Relaxed crystal structures

MgRu2O5 (Imm2), relaxed in r2SCAN:
{"group": "Imm2", "cell": {"a": 3.134, "b": 11.512, "c": 4.711}, "sites": [["Mg", "2a", 0, 0, 0], ["Ru", "4d", 0, 0.3424, 0.038], ["O", "2b", 0, 0.5, 0.2546], ["O", "4d", 0, 0.1088, 0.3218], ["O", "4d", 0, 0.2028, 0.7914]]}

MgRu2O5 (P-1), relaxed in r2SCAN:
{"group": "P-1", "cell": {"a": 5.717, "b": 5.585, "c": 7.16, "alpha": 108.61, "beta": 109.61, "gamma": 54.08}, "sites": [["Ru", "1a", 0, 0, 0], ["Ru", "1b", 0, 0, 0.5], ["Ru", "2i", 0.6332, 0.6078, 0.2215], ["Mg", "2i", 0.632, 0.6409, 0.7187], ["O", "2i", 0.6775, 0.9444, 0.3509], ["O", "2i", 0.9816, 0.6551, 0.8526], ["O", "2i", 0.4221, 0.7472, 0.9506], ["O", "2i", 0.7476, 0.4208, 0.4455], ["O", "2i", 0.1981, 0.8099, 0.2544]]}

MgRu2O5 (Cmcm), relaxed in r2SCAN:
{"group": "Cmcm", "cell": {"a": 3.989, "b": 9.683, "c": 9.826}, "sites": [["Mg", "4c", 0, 0.2057, 0.25], ["Ru", "8f", 0, 0.1423, 0.5591], ["O", "4c", 0, 0.779, 0.25], ["O", "8f", 0, 0.0523, 0.1136], ["O", "8f", 0, 0.3175, 0.057]]}

MgRu2O5 (C2/m), relaxed in r2SCAN:
{"group": "C2/m", "cell": {"a": 111.629, "b": 3.082, "c": 4.783, "beta": 90.83}, "sites": [["Mg", "2a", 0, 0, 0], ["Mg", "2d", 0, 0.5, 0.5], ["Mg", "4i", 0.022, 0, 0.6728], ["Mg", "4i", 0.5219, 0, 0.1752], ["Mg", "4i", 0.0446, 0, 0.3503], ["Mg", "4i", 0.5433, 0, 0.8447], ["Ru", "4i", 0.0655, 0, -0.005], ["Ru", "4i", 0.5846, 0, 0.5041], ["Ru", "4i", 0.1038, 0, 0.0101], ["Ru", "4i", 0.623, 0, 0.5171], ["Ru", "4i", 0.1423, 0, 0.0234], ["Ru", "4i", 0.6615, 0, 0.5296], ["Ru", "4i", 0.1808, 0, 0.0362], ["Ru", "4i", 0.7, 0, 0.5425], ["Ru", "4i", 0.2193, 0, 0.0495], ["Ru", "4i", 0.7382, 0, 0.5595], ["O", "4i", 0.0109, 0, 0.3374], ["O", "4i", 0.511, 0, 0.8367], ["O", "4i", 0.0328, 0, 0.0156], ["O", "4i", 0.533, 0, 0.5071], ["O", "4i", 0.0535, 0, 0.7077], ["O", "4i", 0.5552, 0, 0.168], ["O", "4i", 0.0764, 0, 0.3157], ["O", "4i", 0.5736, 0, 0.8184], ["O", "4i", 0.5957, 0, 0.1928], ["O", "4i", 0.0926, 0, 0.6912], ["O", "4i", 0.115, 0, 0.3276], ["O", "4i", 0.6118, 0, 0.8263], ["O", "4i", 0.6342, 0, 0.2072], ["O", "4i", 0.1311, 0, 0.7062], ["O", "4i", 0.1535, 0, 0.3405], ["O", "4i", 0.6503, 0, 0.8396], ["O", "4i", 0.6727, 0, 0.22], ["O", "4i", 0.1696, 0, 0.7189], ["O", "4i", 0.192, 0, 0.3535], ["O", "4i", 0.6888, 0, 0.8525], ["O", "4i", 0.7112, 0, 0.2331], ["O", "4i", 0.2081, 0, 0.7328], ["O", "4i", 0.2307, 0, 0.3611], ["O", "4i", 0.7274, 0, 0.8656], ["O", "4i", 0.7521, 0, 0.2998]]}

MgRu2O5 (Pmn21), relaxed in r2SCAN:
{"group": "Pmn2_1", "cell": {"a": 3.081, "b": 60.695, "c": 4.391}, "sites": [["Ru", "2a", 0, 0.9811, 0.0061], ["Ru", "2a", 0, 0.0566, 0.0063], ["Ru", "2a", 0, 0.9056, 0.0066], ["Ru", "2a", 0, 0.1323, 0.0065], ["Ru", "2a", 0, 0.8298, 0.0067], ["Ru", "2a", 0, 0.2082, 0.0064], ["Ru", "2a", 0, 0.7538, 0.0065], ["Ru", "2a", 0, 0.2841, 0.0066], ["Ru", "2a", 0, 0.6779, 0.0078], ["Ru", "2a", 0, 0.3599, 0], ["Mg", "2a", 0, 0.3927, 0.6193], ["Mg", "2a", 0, 0.5854, 0.633], ["Mg", "2a", 0, 0.44, 0.6364], ["Mg", "2a", 0, 0.5365, 0.6366], ["Mg", "2a", 0, 0.4881, 0.6366], ["O", "2a", 0, 0.0046, 0.3032], ["O", "2a", 0, 0.9577, 0.7091], ["O", "2a", 0, 0.0331, 0.7093], ["O", "2a", 0, 0.08, 0.3032], ["O", "2a", 0, 0.9291, 0.3029], ["O", "2a", 0, 0.8821, 0.71], ["O", "2a", 0, 0.1088, 0.7102], ["O", "2a", 0, 0.1558, 0.3031], ["O", "2a", 0, 0.8533, 0.303], ["O", "2a", 0, 0.8062, 0.7097], ["O", "2a", 0, 0.1847, 0.7098], ["O", "2a", 0, 0.2317, 0.3028], ["O", "2a", 0, 0.7774, 0.3028], ["O", "2a", 0, 0.7302, 0.7114], ["O", "2a", 0, 0.2605, 0.7112], ["O", "2a", 0, 0.308, 0.3001], ["O", "2a", 0, 0.7019, 0.2989], ["O", "2a", 0, 0.6533, 0.7216], ["O", "2a", 0, 0.3349, 0.7303], ["O", "2a", 0, 0.3914, 0.1659], ["O", "2a", 0, 0.6286, 0.2496], ["O", "2a", 0, 0.5839, 0.1384], ["O", "2a", 0, 0.4393, 0.1365], ["O", "2a", 0, 0.536, 0.1364], ["O", "2a", 0, 0.4878, 0.1365]]}

MgRu2O5 (C2/m), relaxed in r2SCAN:
{"group": "C2/m", "cell": {"a": 85.539, "b": 3.091, "c": 6.35, "beta": 92.51}, "sites": [["Ru", "4i", 0.0186, 0, 0.7611], ["Ru", "4i", 0.5187, 0, 0.2611], ["Ru", "4i", 0.056, 0, 0.2831], ["Ru", "4i", 0.556, 0, 0.7831], ["Ru", "4i", 0.0933, 0, 0.8047], ["Ru", "4i", 0.5933, 0, 0.3047], ["Ru", "4i", 0.1306, 0, 0.3248], ["Ru", "4i", 0.6306, 0, 0.8246], ["Ru", "4i", 0.1678, 0, 0.8301], ["Ru", "4i", 0.668, 0, 0.3416], ["Mg", "4i", 0.1916, 0, 0.1119], ["Mg", "4i", 0.7144, 0, 0.8413], ["Mg", "4i", 0.7138, 0, 0.3911], ["Mg", "4i", 0.2376, 0, 0.1156], ["Mg", "4i", 0.2386, 0, 0.6231], ["O", "4i", 0.0187, 0, 0.0649], ["O", "4i", 0.0187, 0, 0.4573], ["O", "4i", 0.504, 0, 0.7524], ["O", "4i", 0.5333, 0, 0.7698], ["O", "4i", 0.056, 0, 0.5869], ["O", "4i", 0.056, 0, 0.9793], ["O", "4i", 0.5413, 0, 0.2744], ["O", "4i", 0.5706, 0, 0.292], ["O", "4i", 0.0933, 0, 0.1086], ["O", "4i", 0.0933, 0, 0.5009], ["O", "4i", 0.5786, 0, 0.7959], ["O", "4i", 0.6079, 0, 0.8145], ["O", "4i", 0.1303, 0, 0.6287], ["O", "4i", 0.1309, 0, 0.0211], ["O", "4i", 0.616, 0, 0.3155], ["O", "4i", 0.6453, 0, 0.3392], ["O", "4i", 0.1671, 0, 0.1414], ["O", "4i", 0.1689, 0, 0.5346], ["O", "4i", 0.6533, 0, 0.8238], ["O", "4i", 0.6836, 0, 0.8764], ["O", "4i", 0.6904, 0, 0.3129], ["O", "4i", 0.2137, 0, 0.0806], ["O", "4i", 0.2149, 0, 0.6096], ["O", "4i", 0.7384, 0, 0.8671], ["O", "4i", 0.7376, 0, 0.3668]]}

MgRu2O5 (C2/c), relaxed in r2SCAN:
{"group": "C2/c", "cell": {"a": 9.722, "b": 5.116, "c": 7.343, "beta": 110.06}, "sites": [["Mg", "4a", 0, 0, 0], ["Ru", "8f", 0.1204, 0.4958, 0.2121], ["O", "8f", 0.3032, 0.6708, 0.3412], ["O", "8f", 0.0888, 0.6542, 0.9508], ["O", "4e", 0, 0.7993, 0.25]]}

MgRu2O5 (Cm), relaxed in r2SCAN:
{"group": "Cm", "cell": {"a": 10.174, "b": 3.031, "c": 7.465, "beta": 124.75}, "sites": [["Ru", "2a", 0, 0, 0], ["Ru", "2a", 0.6029, 0, 0.4253], ["Mg", "2a", 0.1874, 0, 0.8372], ["O", "2a", 0.1741, 0, 0.3172], ["O", "2a", 0.4244, 0, 0.1033], ["O", "2a", 0.5937, 0, 0.9258], ["O", "2a", 0.7828, 0, 0.7468], ["O", "2a", 0.024, 0, 0.5007]]}

MgRu2O5 (P21/c), relaxed in r2SCAN:
{"group": "P2_1/c", "cell": {"a": 24.953, "b": 4.915, "c": 5.348, "beta": 93}, "sites": [["Mg", "4e", 0.1159, 0.0076, 0.2274], ["Mg", "4e", 0.189, 0.5085, 0.2464], ["Ru", "4e", 0.0445, 0.0057, 0.6294], ["Ru", "4e", 0.2613, 0.5059, 0.6828], ["Ru", "4e", 0.3511, 0.0053, 0.9719], ["Ru", "4e", 0.4504, 0.0012, 0.6606], ["O", "4e", 0.0251, 0.6781, 0.8068], ["O", "4e", 0.0751, 0.1905, 0.9325], ["O", "4e", 0.1185, 0.6345, 0.0905], ["O", "4e", 0.1872, 0.1345, 0.1114], ["O", "4e", 0.2304, 0.6931, 0.97], ["O", "4e", 0.2815, 0.1845, 0.8789], ["O", "4e", 0.329, 0.6868, 0.7746], ["O", "4e", 0.3793, 0.1803, 0.6713], ["O", "4e", 0.4231, 0.676, 0.4673], ["O", "4e", 0.4783, 0.1828, 0.3554]]}

MgRu2O5 (P21/c), relaxed in r2SCAN:
{"group": "P2_1/c", "cell": {"a": 26.435, "b": 4.357, "c": 5.672, "beta": 90.53}, "sites": [["Ru", "4e", 0.0484, 0, 0.1588], ["Ru", "4e", 0.1453, 0.0002, 0.4764], ["Ru", "4e", 0.2422, -0.0006, 0.7946], ["Ru", "4e", 0.3388, 0.4833, 0.6097], ["Mg", "4e", 0.4207, 0.699, 0.1237], ["Mg", "4e", 0.469, 0.2508, 0.3729], ["O", "4e", 0.0187, 0.2038, 0.8726], ["O", "4e", 0.0783, 0.7041, 0.945], ["O", "4e", 0.1156, 0.2036, 0.1898], ["O", "4e", 0.1753, 0.7031, 0.2632], ["O", "4e", 0.2124, 0.2026, 0.5074], ["O", "4e", 0.2725, 0.6975, 0.5828], ["O", "4e", 0.3084, 0.2183, 0.8354], ["O", "4e", 0.3673, 0.7334, 0.8719], ["O", "4e", 0.4132, 0.216, 0.1183], ["O", "4e", 0.4748, 0.7524, 0.3746]]}
